Relaxed point defects in Al6Mg4Te13 (I-43m)

Each is one defect in a periodic cell, named by the atoms that it adds and removes. Nearby atoms may have rearranged, and its site needn't be the most stable one. Unless it was free, the lattice is the bulk crystal's, which may come from another functional.

One Al vacancy (Al17Mg12Te39, net moment 3 μB), relaxed in r2SCAN+rVV10:
68
Lattice="0 -11.9071 0 0 0 11.9071 -17.8606 17.8606 -17.8606" pbc="T T T"
Mg -16.378 7.671 -16.084
Al -17.776 11.709 -15.103
Te -16.239 13.191 -13.601
Te -15.963 7.921 -13.291
Al -17.721 14.636 -12.005
Al -14.884 5.954 -11.907
Al -17.721 9.178 -11.809
Te -15.963 15.894 -10.523
Te -10.745 4.425 -10.444
Mg -13.39 10.131 -10.19
Te -16.239 10.623 -10.214
Te -13.805 7.338 -9.94
Al -12.047 5.856 -8.682
Al -17.776 12.105 -8.712
Mg -16.378 16.144 -7.73
Te -10.512 1.323 -7.464
Te -13.287 10.894 -7.544
Te -10.421 7.448 -7.382
Te -13.528 4.26 -7.237
Te -7.116 -1.631 -7.077
Te -16.48 13.498 -6.966
Al -11.991 9.149 -6.152
Al -8.837 0 -5.954
Te -5.954 5.954 -5.954
Al -11.991 2.758 -5.756
Te -16.48 10.316 -4.941
Te -7.116 1.631 -4.83
Te -13.528 7.647 -4.67
Te -10.421 4.459 -4.525
Te -10.512 -1.323 -4.443
Te -13.287 12.92 -4.363
Mg -7.638 4.338 -4.158
Al -12.047 6.051 -3.225
Al -5.842 0.159 -3.069
Te -13.805 4.569 -1.967
Te -7.384 -1.57 -1.856
Mg -10.181 -1.679 -1.656
Mg -1.726 1.656 -1.679
Mg -13.39 1.776 -1.717
Te -4.791 -4.83 -1.631
Te -4.523 1.856 -1.57
Te -10.745 7.482 -1.463
Te -7.977 4.062 -1.352
Te -1.395 -7.464 -1.323
Al -6.065 -3.069 -0.159
Al -3.07 -5.954 0
Te -11.804 0 0
Te -0.103 0 0
Al -9.207 5.954 0
Al -6.065 3.069 0.159
Te -1.395 -4.443 1.323
Te -7.977 7.845 1.352
Te -4.791 -7.077 1.631
Te -4.523 -1.856 1.57
Mg -1.726 -1.656 1.679
Mg -10.181 1.679 1.656
Te -7.384 1.57 1.856
Al -5.842 -0.159 3.069
Te -3.931 1.352 4.062
Mg -7.638 7.569 4.158
Mg -4.269 4.158 4.338
Te -1.162 -1.463 4.425
Te -1.486 -7.382 4.459
Al -2.7 0 5.954
Te -1.486 -4.525 7.448
Te -1.162 -10.444 7.482
Mg -4.269 -4.158 7.569
Te -3.931 -1.352 7.845
